Relaxed crystal structures

MgZnO2 (P3m1), relaxed in HSE06:
{"group": "P3m1", "cell": {"a": 3.265, "c": 5.141}, "sites": [["Zn", "1b", "1/3", "2/3", 0], ["Mg", "1c", "2/3", "1/3", 0.4945], ["O", "1b", "1/3", "2/3", 0.3861], ["O", "1c", "2/3", "1/3", 0.8801]]}

MgZnO2 (P-4m2), relaxed in HSE06:
{"group": "P-4m2", "cell": {"a": 3.243, "c": 4.515}, "sites": [["Zn", "1a", 0, 0, 0], ["Mg", "1c", 0.5, 0.5, 0.5], ["O", "2g", 0, 0.5, 0.2536]]}

MgZnO2 (Pna21), relaxed in HSE06:
{"group": "Pna2_1", "cell": {"a": 5.654, "b": 6.508, "c": 5.162}, "sites": [["Zn", "4a", 0.0827, 0.125, 0], ["Mg", "4a", 0.0859, 0.625, -0.0002], ["O", "4a", 0.083, 0.1269, 0.3861], ["O", "4a", 0.0826, 0.623, 0.3831]]}

Mg7ZnO8 (Fm-3m), relaxed in HSE06:
{"group": "Fm-3m", "cell": {"a": 8.423}, "sites": [["Zn", "4a", 0, 0, 0], ["Mg", "4b", 0.5, 0.5, 0.5], ["Mg", "24d", 0, 0.25, 0.25], ["O", "8c", 0.25, 0.25, 0.25], ["O", "24e", 0.2525, 0, 0]]}

MgZnO2 (Pmc21), relaxed in HSE06:
{"group": "Pmc2_1", "cell": {"a": 3.269, "b": 5.628, "c": 5.161}, "sites": [["Zn", "2a", 0, 0.3329, 0], ["Mg", "2b", 0.5, 0.83, 0.0001], ["O", "2a", 0, 0.3319, 0.3861], ["O", "2b", 0.5, 0.8364, 0.3835]]}
